Relaxed point defects in Li7Nb12O24 (P-1)

Each is one defect in a periodic cell, named by the atoms that it adds and removes. Nearby atoms may have rearranged, and its site needn't be the most stable one. Unless it was free, the lattice is the bulk crystal's, which may come from another functional.

One O vacancy (Li14Nb24O47, net moment 3.6 μB), relaxed in r2SCAN:
85
Lattice="5.0833 -8.796 -0.0103 5.0834 8.7961 -0.0122 -2.5864 -7.3308 10.4777" pbc="T T T"
Li 5.091 -2.926 -0.007
Li 5.104 -0.008 -0.008
Li 5.11 5.868 0.001
O 4.304 -7.323 1.347
O 4.304 -4.403 1.346
O 4.298 -1.461 1.35
O 9.382 -1.471 1.339
O 6.699 -2.963 1.397
O 1.62 -2.936 1.421
O 1.616 0.032 1.408
O 6.705 0.005 1.409
O 4.296 1.47 1.352
O 6.753 2.932 1.405
O 4.297 4.395 1.351
Nb 5.919 -7.307 2.636
Nb 3.419 -5.864 2.608
Nb 5.919 -4.42 2.637
Nb 3.351 -2.912 2.582
Nb 8.421 -2.927 2.561
Nb 0.881 -1.455 2.648
Nb 5.964 -1.477 2.636
Nb 3.339 -0.005 2.572
Nb 8.434 -0.019 2.57
Nb 5.946 1.505 2.647
Nb 3.448 2.932 2.582
Nb 0.862 -4.437 2.66
O 4.278 -10.265 3.853
O 4.21 -7.38 3.876
O 1.764 -5.863 3.91
O 6.86 -5.864 3.871
O 4.21 -4.347 3.875
O 1.673 -2.964 3.893
O 6.773 -2.979 3.885
O 4.278 -1.462 3.851
O 1.69 0.048 3.895
O 6.757 0.033 3.882
O 4.199 1.397 3.868
O 4.199 4.467 3.868
Li 5.014 -8.794 5.23
Li 2.57 -7.329 5.232
Li 2.562 -4.394 5.227
Li 7.643 -4.417 5.194
Li -0.084 -2.927 5.241
Li 5.014 -2.936 5.222
Li 5.005 -0.004 5.226
Li 2.56 1.477 5.204
O 3.386 -11.795 6.6
O 3.384 -8.731 6.598
O 0.83 -7.363 6.585
O 5.914 -7.37 6.564
O 3.299 -5.87 6.604
O 0.824 -4.366 6.589
O 5.912 -4.366 6.555
O 3.376 -2.996 6.588
O 0.735 -1.469 6.572
O 5.821 -1.463 6.552
O 3.383 0.066 6.598
O 3.311 2.93 6.606
Nb 1.649 -8.843 7.819
Nb 1.62 -5.863 7.828
Nb 6.706 -5.867 7.795
Nb 1.649 -2.888 7.822
Nb 6.734 -2.884 7.793
Nb 1.651 -0.049 7.817
Nb 4.172 -10.263 7.87
Nb -0.834 -7.32 7.894
Nb 4.25 -7.32 7.877
Nb -0.84 -4.412 7.9
Nb 4.241 -4.413 7.858
Nb 4.173 -1.467 7.86
O 5.964 -7.328 9.038
O 5.938 -4.396 9.024
O 3.29 -11.753 9.11
O 0.843 -10.268 9.053
O 3.302 -8.773 9.107
O 0.882 -7.334 9.058
O -1.813 -5.864 9.113
O 3.29 -5.862 9.098
O 0.876 -4.397 9.065
O 3.309 -2.959 9.099
O 0.845 -1.466 9.061
O 3.303 0.02 9.105
Li 2.116 -13.185 10.433
Li 2.593 -4.394 10.454
Li 2.497 1.455 10.458
